Relaxed structures from a DFT study of these cases:
- W on Ga's site near the interface of amorphous Al2O3 on amorphous InGa3Zn2O8
- W on Ga's site with added H near the interface of amorphous Al2O3 on amorphous InGa3Zn2O8

They can include metastable forms and reference structures, such as a clean host or a free molecule. Learned potentials proposed many of the starting structures, and made any amorphous part.

A periodic cell (Al52Ga29In10O158WZn20, charge +2, net moment 1 μB), relaxed in r2SCAN:
270
Lattice="11 0 0 0 11 0 0 0 25.3497" pbc="T T T"
Ga 8.363 3.89 0.218
O 7.87 9.392 0.202
O 0.289 9.911 0.273
In 2.521 3.91 0.441
Zn 7.566 0.346 0.697
Zn 3.611 0.676 0.684
O 5.594 7.201 0.672
Ga 9.591 9.103 0.902
Ga 5.545 5.244 0.967
Ga 3.452 7.354 1.009
O 8.956 5.461 1.104
O 5.797 3.212 1.208
O 3.687 5.477 1.166
In 10.989 6.196 1.224
O 1.526 7.735 1.191
O 9.005 2.807 1.585
O 2.998 2.288 1.674
Zn 10.949 2.87 1.692
O 3.301 10.095 1.726
O 0.382 0.986 1.768
Zn 1.444 9.717 1.897
O 8.991 10.562 2.107
O 6.277 0.375 2.171
O 0.798 4.478 2.308
O 9.86 7.798 2.292
Ga 6.026 2.113 2.622
Zn 8.293 6.404 2.703
O 5.998 5.523 2.808
O 3.943 7.814 2.8
Ga 10.282 0.384 3.146
O 7.256 7.995 3.079
Zn 8.721 3.655 3.245
Ga 5.629 7.291 3.379
Ga 3.856 9.867 3.448
In 7.292 10.014 3.426
Ga 2.802 2.002 3.451
O 0.374 9.835 3.596
O 7.259 2.497 3.947
O 4.626 2.556 3.862
Zn 4.742 4.59 3.893
O 0.938 6.734 3.873
Ga 10.689 8.081 3.924
O 2.859 0.339 4.144
Ga 1.255 4.831 4.063
O 9.986 1.883 4.244
O 8.752 5.246 4.237
Zn 2.775 7.155 4.319
O 5.432 9.767 4.379
O 1.739 2.966 4.562
O 3.099 5.236 4.718
O 8.651 10.707 4.886
O 2.981 8.906 5.068
Zn 1.598 10.299 5.123
Ga 8.291 1.54 5.193
O 5.215 7.219 5.221
Ga 5.462 2.46 5.555
O 5.864 4.281 5.638
O 10.006 8.025 5.602
Zn 10.725 2.909 5.786
O 0.505 4.721 5.812
Ga 4.677 8.869 5.957
O 6.636 1.17 6.118
In 7.806 4.963 6.095
O 8.752 2.898 6.474
In 2.437 3.902 6.516
Zn 4.8 5.854 6.462
Zn 10.677 6.341 6.508
In 9.091 9.577 6.635
O 4.014 2.447 6.733
O 0.553 10.313 6.709
O 4.565 10.405 7.029
O 7.057 9.14 7.116
O 0.959 2.476 7.381
O 9.082 5.828 7.398
Ga 6.354 10.827 7.401
O 1.196 7.109 7.454
Zn 1.573 0.642 7.628
O 3.615 5.112 7.843
O 6.264 5.961 7.761
Ga 0.766 8.805 7.828
O 4.237 7.986 7.875
O 8.705 0.253 7.997
Ga 4.407 1.871 8.424
In 8.006 2.248 8.431
Zn 2.753 6.77 8.52
O 10.024 8.985 8.579
O 6.1 1.181 8.712
In 6.283 7.856 8.686
Ga 3.874 9.727 8.702
O 3.109 0.67 8.85
Ga 5.442 4.753 8.99
O 2.043 9.365 8.988
Ga 0.333 2.676 9.128
Zn 8.846 5.141 9.142
O 7.151 3.988 9.236
O 9.651 3.244 9.495
O 0.215 0.828 9.616
O 5.542 9.684 9.614
Ga 9.58 10.845 9.65
O 4.448 3.227 9.677
O 1.528 3.885 9.864
O 7.789 7.337 10.029
Ga 9.52 7.922 10.073
O 10.208 6.246 10.173
Zn 1.85 10.96 10.286
O 5.285 5.99 10.427
Zn 6.334 0.225 10.539
O 8.238 0.962 10.525
O 2.292 6.825 10.699
Ga 2.998 3.217 10.787
O 9.856 9.513 11.053
In 0.647 5.285 11.21
Zn 7.149 5.941 11.251
O 3.065 9.831 11.29
O 2.403 1.632 11.484
In 9.058 2.613 11.558
Ga 3.878 6.193 11.56
Ga 2.275 8.363 11.923
O 5.427 0.936 12.145
O 3.293 4.5 12.108
O 8.144 4.531 12.071
O 10.869 3.416 12.179
Zn 3.681 0.222 12.484
O 6.359 7.383 12.531
O 10.35 0.707 12.827
Ga 1.046 1.494 12.783
O 3.594 7.435 12.929
Ga 10.261 9.693 12.878
O 0.755 8.448 13.046
O 8.868 8.089 13.183
O 0.546 5.682 13.278
Ga 6.261 1.921 13.409
O 2.008 0.026 13.513
O 8.127 2.137 13.595
O 6.051 3.737 13.67
Zn 4.138 4.118 13.763
Al 7.863 4.213 13.772
W 7.218 8.135 13.848
Al 0.144 4.072 13.922
O 1.356 2.75 14.026
O 6.772 9.892 13.963
Al 0.695 7.112 14.265
O 9.758 10.081 14.643
Ga 9.447 0.965 14.669
O 9.479 4.171 14.656
O 7.51 5.863 14.655
Al 3.774 7.508 14.75
O 4.244 5.717 14.991
O 5.55 1.381 15.102
O 3.487 9.293 15.099
O 2.133 6.832 15.201
O 5.771 7.615 15.157
Al 2.129 10.484 15.158
O 3.341 3.452 15.502
O 10.406 7.305 15.454
Al 6.491 10.909 15.455
Al 5.876 5.797 15.686
Al 8.886 6.435 15.744
Al 1.547 2.541 15.801
O 0.875 4.337 15.771
Al 2.557 5.167 15.831
O 10.548 1.981 15.852
O 8.164 8.159 15.889
O 8.066 0.443 15.971
O 2.37 0.987 16.041
O 0.837 9.632 16.049
Al 10.107 9.024 16.061
Al 4.83 2.711 16.174
Al 9.791 3.562 16.43
O 5.906 4.131 16.439
O 5.798 9.778 16.554
Al 4.136 9.333 16.781
Al 6.579 8.172 16.858
O 8.134 2.878 17.041
O 8.997 5.178 16.962
O 4.169 7.631 17.084
O 6.725 6.349 17.225
Al 7.349 4.42 17.456
Al 8.03 1.221 17.575
O 2.663 5.319 17.578
O 3 10.237 17.628
O 4.424 1.974 17.672
O 1.646 2.612 17.744
Al 1.292 9.65 17.784
Al 2.794 1.062 17.917
O 10.245 9.134 18.014
O 10.417 3.49 18.192
Al 2.958 6.971 18.179
O 1.505 7.979 18.247
O 6.611 0.581 18.368
Al 1.322 4.357 18.375
O 9.495 0.843 18.47
Al 0.04 1.832 18.542
O 0.229 5.74 18.548
O 7.006 8.523 18.522
O 1.012 0.24 18.557
Al 9.588 5.066 18.988
Al 7.372 6.818 19.029
Al 10.878 7.43 18.97
O 7.621 4.808 19.149
O 9.122 6.877 19.087
Al 5.24 1.538 19.234
Al 9.584 10.279 19.328
Al 6.473 9.99 19.549
O 4.764 9.345 19.574
O 3.482 0.954 19.665
O 3.552 6.784 19.798
O 6.082 2.89 20.14
O 1.99 4.269 20.085
O 6.046 6.437 20.137
O 0.594 1.921 20.238
O 8.119 10.201 20.238
Al 1.118 0.17 20.469
O 5.769 0.44 20.649
Al 6.219 4.681 20.583
Al 4.978 7.843 20.609
O 2.209 9.748 20.565
O 9.92 4.71 20.689
O 0.309 7.479 20.683
O 10.592 10.302 20.737
Al 3.888 10.475 20.675
Al 3.05 5.5 20.873
Al 1.418 3.038 21.263
O 4.468 4.577 21.397
O 6.397 8.747 21.366
Al 6.685 1.778 21.514
Al 1.838 8.172 21.544
Al 0.17 5.823 21.592
O 8.363 2.369 21.939
O 3.711 8.246 21.873
Al 7.756 9.653 21.896
O 7.29 4.885 22.046
O 1.923 6.275 21.974
Al 8.967 4.215 22.138
O 1.113 0.427 22.257
O 2.788 2.448 22.26
O 0.543 4.006 22.409
O 4.005 10.938 22.486
Al 10.742 10.202 22.586
Al 4.227 3.381 22.683
O 9.216 9.075 22.711
O 7.21 0.166 22.827
O 9.87 6.019 22.792
O 5.72 2.456 22.852
O 0.931 8.855 23.032
Al 2.58 0.825 23.055
O 5.103 6.423 23.335
Al 8.604 1.483 23.483
Al 6.664 5.779 23.451
Al 9.339 7.484 23.546
Al 4.294 7.926 23.484
Al 5.477 10.842 23.517
O 10.057 0.511 23.869
O 9.341 3.681 23.918
O 7.659 7.143 24.01
Al 0.106 3.964 24.081
O 5.511 9.153 24.06
O 4.115 3.502 24.436
O 2.979 8.04 24.641
O 2.168 0.547 24.704
Al 5.764 2.611 24.781
O 6.7 4.601 24.825
Al 1.15 8.41 24.784
O 5.187 0.873 24.911
O 7.586 1.951 24.87
O 0.977 5.179 24.99
O 10.36 7.72 24.974
O 0.592 2.603 25.092
Al 6.662 8.218 25.05
Al 0.466 0.762 25.243

A periodic cell (Al52Ga29In10O158WZn20, charge +2, net moment 1 μB), relaxed in r2SCAN:
270
Lattice="11 0 0 0 11 0 0 0 25.3497" pbc="T T T"
O 7.893 9.384 0.218
Ga 8.341 3.915 0.296
O 0.315 9.933 0.313
In 2.541 3.904 0.444
Zn 7.607 0.335 0.652
Zn 3.653 0.657 0.705
O 5.596 7.194 0.662
Ga 9.613 9.104 0.938
Ga 5.55 5.236 0.953
Ga 3.46 7.349 1.023
O 8.982 5.48 1.104
O 5.858 3.196 1.202
O 3.697 5.471 1.173
In 0.015 6.207 1.245
O 1.542 7.748 1.22
O 9.014 2.81 1.62
O 3.032 2.28 1.663
Zn 10.953 2.89 1.73
O 3.321 10.088 1.745
O 0.405 1.012 1.829
Zn 1.465 9.72 1.945
O 6.3 0.331 2.109
O 9.027 10.57 2.122
O 0.825 4.49 2.307
O 9.884 7.788 2.317
Ga 6.053 2.057 2.6
Zn 8.318 6.36 2.747
O 6.017 5.499 2.787
O 3.967 7.808 2.795
O 7.281 7.98 3.038
Ga 10.297 0.382 3.207
Zn 8.724 3.545 3.345
Ga 5.656 7.27 3.344
Ga 2.816 1.961 3.432
In 7.319 10.003 3.405
Ga 3.88 9.848 3.47
O 0.391 9.825 3.633
O 4.648 2.475 3.832
Zn 4.78 4.507 3.855
O 0.975 6.727 3.898
Ga 10.717 8.067 3.947
O 7.266 2.359 3.968
O 2.848 0.307 4.148
Ga 1.298 4.816 4.062
O 9.966 1.872 4.322
O 8.717 5.177 4.268
Zn 2.818 7.147 4.33
O 5.473 9.785 4.369
O 1.78 2.959 4.526
O 3.15 5.221 4.689
O 8.687 10.641 4.899
O 3.053 8.891 5.078
O 5.269 7.219 5.177
Zn 1.643 10.244 5.172
Ga 8.267 1.448 5.291
Ga 5.47 2.34 5.539
O 5.848 4.172 5.588
O 9.983 7.946 5.595
O 0.528 4.685 5.796
Zn 10.61 2.963 5.883
Ga 4.787 8.87 5.967
In 7.746 4.938 6.13
O 6.621 1.059 6.166
Zn 4.741 5.813 6.315
In 2.438 3.801 6.48
Zn 10.712 6.302 6.517
O 8.686 2.832 6.566
In 9.03 9.453 6.64
O 4.006 2.366 6.698
O 0.554 10.209 6.723
O 6.995 9.025 7.096
O 4.601 10.39 7.052
O 0.923 2.457 7.379
O 9.137 5.709 7.38
O 1.218 7.056 7.483
Zn 1.464 0.597 7.647
O 6.27 5.881 7.569
Ga 6.402 10.744 7.576
O 3.604 5.073 7.728
O 4.228 7.953 7.83
Ga 0.756 8.735 7.892
O 8.586 0.142 7.994
Ga 4.399 1.772 8.388
In 7.918 2.202 8.57
Zn 2.799 6.718 8.556
O 9.982 8.893 8.573
In 6.219 7.711 8.69
Ga 3.863 9.686 8.675
O 3.06 0.615 8.797
O 6.076 1.165 8.77
Ga 5.357 4.72 8.799
Ga 0.327 2.637 9.146
Zn 8.947 5.063 9.13
O 2.04 9.286 9.057
O 7.107 4.058 9.285
O 0.212 0.741 9.479
O 9.63 3.154 9.516
O 5.587 9.653 9.541
O 4.434 3.212 9.553
Ga 9.538 10.775 9.616
O 1.572 3.835 9.822
O 7.746 7.135 9.985
O 5.153 6.096 10.056
O 10.264 6.213 10.132
Ga 9.431 7.823 10.1
Zn 1.877 10.992 10.291
O 8.205 0.875 10.509
O 2.4 6.764 10.668
Ga 3.087 3.245 10.767
Zn 6.377 10.844 10.929
Zn 7.077 5.509 10.994
O 9.71 9.44 11.006
In 0.758 5.292 11.126
O 3.091 9.875 11.29
O 2.51 1.654 11.458
Ga 4.175 6.228 11.626
In 9.134 2.407 11.653
Ga 2.328 8.331 11.775
O 8.153 4.28 12.03
O 10.942 3.397 12.073
O 3.477 4.514 12.06
O 10.564 0.706 12.311
O 5.409 0.932 12.327
O 5.937 6.269 12.542
O 6.519 9.406 12.478
Zn 3.689 0.176 12.586
Ga 1.132 1.561 12.711
Ga 10.435 9.877 12.656
O 0.743 8.461 12.849
O 3.594 7.521 12.887
O 8.582 7.535 12.864
O 0.592 5.648 13.174
W 6.89 7.835 13.182
O 1.955 0.048 13.531
O 8.187 1.719 13.575
Ga 6.324 1.777 13.635
Zn 4.324 4.198 13.739
Al 7.83 4.353 13.743
O 6.17 3.607 13.793
Al 0.102 4.059 13.793
O 1.286 2.748 14.036
Al 0.684 7.124 14.079
O 9.708 10.159 14.349
O 9.456 4.062 14.515
O 7.479 5.82 14.746
Al 3.74 7.551 14.702
Ga 9.316 0.954 14.846
O 4.207 5.761 14.97
O 5.756 7.721 14.955
O 2.07 6.852 15.099
O 3.367 9.311 15.095
O 10.345 7.375 15.161
Al 2.044 10.523 15.19
O 5.539 1.532 15.356
O 3.264 3.524 15.477
Al 5.832 5.96 15.673
Al 8.81 6.631 15.702
Al 10.011 9.064 15.746
Al 1.507 2.567 15.804
O 0.753 4.347 15.762
Al 2.489 5.212 15.77
O 10.516 1.966 15.907
O 2.325 1.021 16.06
O 8.384 8.355 16.126
O 0.656 9.742 16.064
O 8.105 0.409 16.183
Al 4.737 2.917 16.272
Al 9.906 3.72 16.332
Al 6.342 0.415 16.432
O 5.826 4.305 16.537
O 5.711 9.833 16.532
Al 4.054 9.309 16.746
Al 6.724 8.366 16.757
O 8.209 3.038 16.873
O 9.079 5.324 16.868
O 4.111 7.601 16.994
O 6.791 6.532 17.139
Al 7.41 4.56 17.321
O 2.593 5.346 17.526
Al 8.236 1.491 17.633
O 2.93 10.234 17.612
O 4.301 2.081 17.724
O 1.61 2.668 17.75
Al 1.158 9.678 17.827
Al 2.728 1.073 17.934
O 6.587 1.031 18.079
Al 2.922 6.982 18.141
O 10.406 3.575 18.187
O 1.5 8.001 18.229
O 10.358 9.216 18.319
Al 1.286 4.416 18.387
O 6.947 8.611 18.511
O 1.017 0.318 18.595
Al 0.068 1.927 18.586
O 0.229 5.817 18.629
O 9.512 0.974 18.653
O 7.622 4.851 19.048
Al 9.575 5.146 18.975
Al 7.346 6.889 18.958
Al 10.849 7.528 19.024
O 9.088 6.935 19.11
Al 5.203 1.641 19.242
Al 9.583 10.357 19.447
O 4.694 9.293 19.628
O 3.462 0.963 19.685
O 3.53 6.769 19.768
Al 6.423 9.785 19.788
O 1.992 4.281 20.085
O 6.044 6.454 20.093
O 6.103 2.908 20.191
O 0.601 1.981 20.283
O 8.09 10.206 20.28
Al 1.093 0.23 20.519
O 5.836 0.44 20.47
Al 6.239 4.7 20.549
Al 4.901 7.776 20.62
O 2.143 9.764 20.594
Al 3.813 10.468 20.649
O 9.902 4.765 20.683
O 0.26 7.534 20.753
Al 3.032 5.508 20.864
O 10.543 10.445 20.876
Al 1.446 3.074 21.295
O 4.475 4.616 21.384
O 6.401 8.735 21.354
Al 6.728 1.717 21.55
Al 0.147 5.855 21.587
Al 1.795 8.198 21.583
O 3.675 8.226 21.896
O 8.401 2.398 21.958
O 7.304 4.919 22.028
O 1.901 6.281 21.966
Al 7.769 9.667 21.962
Al 8.978 4.256 22.119
O 1.153 0.487 22.306
O 2.82 2.503 22.293
O 0.516 4.015 22.417
O 4.025 10.961 22.44
O 7.089 0.152 22.749
Al 4.273 3.431 22.685
Al 10.756 10.278 22.669
O 5.746 2.479 22.849
O 9.866 6 22.842
O 9.224 9.111 22.786
Al 2.628 0.872 23.078
O 0.935 8.902 23.081
O 5.115 6.424 23.313
Al 6.681 5.796 23.443
Al 4.288 7.913 23.5
Al 5.463 10.828 23.509
Al 8.823 1.79 23.584
Al 9.355 7.497 23.579
O 10.107 0.595 23.943
O 9.365 3.621 23.946
O 7.664 7.165 24.006
Al 0.136 3.999 24.101
O 5.508 9.142 24.063
O 4.159 3.537 24.445
O 2.207 0.572 24.726
O 2.982 8.033 24.659
Al 5.787 2.597 24.765
O 6.732 4.625 24.824
Al 1.164 8.434 24.82
O 5.182 0.876 24.888
O 7.607 1.959 24.87
O 1.007 5.212 24.996
O 10.38 7.733 25.003
O 0.627 2.64 25.128
Al 6.67 8.225 25.066
Al 0.518 0.788 25.303

A periodic cell (Al52Ga29In10O158WZn20, charge +3), relaxed in r2SCAN:
270
Lattice="11 0 0 0 11 0 0 0 25.3497" pbc="T T T"
O 7.913 9.398 0.221
Ga 8.349 3.902 0.302
O 0.333 9.945 0.319
In 2.55 3.917 0.452
Zn 7.633 0.352 0.653
Zn 3.668 0.669 0.711
O 5.612 7.19 0.658
Ga 9.633 9.115 0.936
Ga 5.564 5.238 0.954
Ga 3.474 7.35 1.028
O 8.998 5.471 1.099
O 5.878 3.204 1.213
O 3.712 5.474 1.194
In 0.025 6.215 1.234
O 1.559 7.756 1.231
O 9.015 2.801 1.641
O 3.047 2.293 1.664
Zn 10.953 2.909 1.73
O 0.427 1.034 1.836
O 3.336 10.103 1.75
Zn 1.485 9.722 1.948
O 6.314 0.334 2.096
O 9.045 10.578 2.129
O 0.836 4.505 2.301
O 9.891 7.79 2.307
Ga 6.046 2.05 2.601
Zn 8.329 6.355 2.734
O 6.036 5.495 2.786
O 3.988 7.82 2.792
O 7.295 7.98 3.024
Ga 10.317 0.397 3.196
Ga 5.673 7.265 3.331
Ga 2.809 1.958 3.425
Zn 8.702 3.526 3.359
In 7.33 10.002 3.385
Ga 3.896 9.863 3.474
O 0.395 9.834 3.63
O 4.642 2.473 3.83
Zn 4.77 4.503 3.821
O 0.976 6.74 3.918
Ga 10.717 8.081 3.933
O 7.237 2.335 4.006
Ga 1.299 4.831 4.054
O 2.847 0.312 4.153
O 9.949 1.856 4.333
O 8.721 5.17 4.261
Zn 2.826 7.16 4.309
O 5.492 9.825 4.37
O 1.767 2.961 4.513
O 3.152 5.226 4.67
O 8.642 10.636 4.928
O 3.077 8.895 5.071
O 5.302 7.227 5.164
Zn 1.654 10.229 5.166
Ga 8.261 1.439 5.321
Ga 5.488 2.349 5.526
O 5.839 4.186 5.569
O 9.96 7.946 5.571
O 0.52 4.683 5.787
Zn 10.617 2.957 5.852
Ga 4.828 8.884 5.951
In 7.724 4.963 6.104
O 6.637 1.127 6.286
Zn 4.726 5.817 6.272
In 2.433 3.78 6.451
Zn 10.694 6.302 6.459
O 8.699 2.851 6.577
In 8.973 9.416 6.625
O 4.015 2.367 6.685
O 0.541 10.191 6.704
O 4.587 10.418 7.029
O 6.937 9.001 7.075
O 0.914 2.444 7.361
O 9.094 5.789 7.356
O 1.17 7.037 7.488
Zn 1.444 0.584 7.611
O 6.247 5.873 7.56
Ga 6.377 10.722 7.628
O 3.583 5.063 7.683
O 4.199 7.96 7.785
Ga 0.729 8.725 7.871
O 8.521 0.099 8.017
Ga 4.374 1.755 8.367
In 7.885 2.186 8.534
Zn 2.785 6.709 8.489
O 9.949 8.878 8.549
Ga 3.82 9.683 8.617
In 6.171 7.694 8.685
O 3.025 0.609 8.781
Ga 5.303 4.71 8.754
O 6.039 1.152 8.858
Zn 9.008 4.987 9.028
O 2.013 9.265 9.047
Ga 0.306 2.599 9.121
O 7.078 4.06 9.278
O 0.178 0.712 9.45
O 9.611 3.13 9.494
O 4.396 3.206 9.53
O 5.559 9.669 9.47
Ga 9.504 10.759 9.622
O 1.537 3.801 9.821
O 5.029 6.114 9.961
Ga 9.378 7.806 10.028
O 10.171 6.178 10.138
O 7.66 7.194 10.073
Zn 1.847 10.977 10.273
O 8.188 0.881 10.511
O 2.311 6.734 10.648
Ga 3.057 3.211 10.753
Zn 6.292 10.981 10.78
Zn 7.157 5.409 10.867
O 9.659 9.401 10.998
In 0.684 5.249 11.099
O 3.053 9.86 11.281
O 2.506 1.623 11.461
Ga 4.051 6.182 11.505
In 9.117 2.386 11.663
Ga 2.284 8.315 11.732
O 3.472 4.481 12.047
O 10.909 3.376 12.073
O 8.136 4.262 12.062
O 10.582 0.674 12.259
O 5.422 0.894 12.341
O 5.978 6.275 12.329
O 6.172 9.228 12.273
Zn 3.693 0.135 12.575
Ga 10.405 9.863 12.633
Ga 1.14 1.512 12.727
O 3.593 7.479 12.82
O 0.713 8.437 12.825
O 0.549 5.621 13.145
W 6.618 7.787 13.135
O 8.354 7.805 13.17
O 1.975 0.022 13.553
O 8.179 1.687 13.587
Ga 6.316 1.768 13.647
Zn 4.3 4.192 13.743
O 6.144 3.598 13.81
Al 0.075 4.034 13.789
Al 7.794 4.356 13.773
O 1.268 2.726 14.033
Al 0.652 7.093 14.039
O 9.742 10.177 14.348
O 9.428 4.061 14.526
Al 3.67 7.532 14.632
O 7.4 5.822 14.774
O 5.725 7.784 14.803
Ga 9.304 0.947 14.875
O 4.229 5.79 14.945
O 2.044 6.824 15.052
O 10.326 7.35 15.125
O 3.39 9.279 15.08
Al 2.074 10.51 15.216
O 5.54 1.536 15.379
O 3.273 3.539 15.465
O 0.745 4.34 15.745
Al 8.772 6.64 15.684
Al 10.062 9.051 15.705
Al 1.493 2.555 15.805
Al 2.464 5.203 15.765
Al 5.78 6.04 15.789
O 10.51 1.966 15.914
O 2.338 1.023 16.064
O 8.443 8.39 16.144
O 0.686 9.714 16.076
O 8.091 0.392 16.204
Al 4.744 2.947 16.288
Al 9.896 3.72 16.34
Al 6.327 0.416 16.461
O 5.809 4.365 16.605
O 5.77 9.786 16.561
Al 4.098 9.25 16.727
O 8.195 3.011 16.892
O 9.044 5.324 16.85
O 4.146 7.534 16.957
Al 6.915 8.486 16.965
O 6.792 6.671 17.164
Al 7.424 4.529 17.344
O 2.609 5.333 17.515
O 2.973 10.209 17.571
Al 8.24 1.465 17.663
O 4.319 2.093 17.732
O 1.615 2.674 17.742
Al 1.188 9.663 17.847
Al 2.752 1.061 17.931
O 6.589 0.999 18.114
Al 2.959 6.959 18.146
O 10.396 3.567 18.185
O 1.543 7.983 18.222
Al 1.314 4.408 18.4
O 10.403 9.21 18.374
O 1.062 0.318 18.584
Al 0.083 1.919 18.585
O 0.253 5.805 18.614
O 9.537 0.949 18.654
O 7.092 8.663 18.668
Al 9.607 5.139 18.994
Al 7.396 6.878 19.03
Al 10.889 7.518 19.036
O 7.631 4.883 19.052
O 9.134 6.922 19.122
Al 5.21 1.649 19.268
Al 9.6 10.345 19.491
O 4.752 9.301 19.649
O 3.485 0.946 19.679
O 3.572 6.769 19.771
Al 6.461 9.835 19.89
O 2.018 4.285 20.091
O 6.077 6.474 20.138
O 6.127 2.923 20.191
O 0.629 1.983 20.275
O 8.122 10.291 20.374
Al 1.126 0.232 20.521
O 5.844 0.471 20.52
Al 6.242 4.708 20.582
O 2.167 9.758 20.583
O 9.928 4.759 20.695
Al 4.936 7.79 20.657
Al 3.833 10.46 20.669
O 0.297 7.519 20.761
Al 3.057 5.516 20.873
O 10.587 10.44 20.893
Al 1.468 3.072 21.301
O 4.496 4.622 21.39
O 6.43 8.771 21.421
Al 6.75 1.74 21.571
Al 0.181 5.848 21.609
Al 1.818 8.201 21.596
O 3.698 8.249 21.906
O 8.421 2.409 21.963
O 7.327 4.929 22.039
O 1.937 6.286 21.981
Al 7.803 9.697 22.036
Al 8.997 4.261 22.133
O 1.189 0.5 22.305
O 2.848 2.511 22.295
O 0.547 4.023 22.423
O 4.044 10.964 22.454
Al 4.288 3.448 22.701
Al 10.794 10.29 22.685
O 7.116 0.181 22.805
O 9.265 9.12 22.816
O 5.767 2.508 22.859
O 9.889 6.002 22.85
Al 2.656 0.885 23.09
O 0.969 8.914 23.089
O 5.142 6.446 23.29
Al 6.702 5.809 23.454
Al 4.31 7.927 23.514
Al 5.478 10.84 23.532
Al 8.838 1.793 23.588
Al 9.38 7.498 23.59
O 10.133 0.608 23.946
O 9.385 3.626 23.949
O 7.687 7.175 24.019
Al 0.153 4.009 24.106
O 5.523 9.157 24.091
O 4.173 3.56 24.457
O 2.223 0.584 24.733
O 3 8.032 24.666
Al 5.803 2.619 24.773
O 6.742 4.628 24.826
Al 1.187 8.441 24.828
O 5.19 0.903 24.893
O 7.628 1.983 24.881
O 1.027 5.225 24.992
O 10.408 7.739 25.007
O 0.64 2.653 25.138
Al 6.691 8.233 25.081
Al 0.537 0.802 25.311
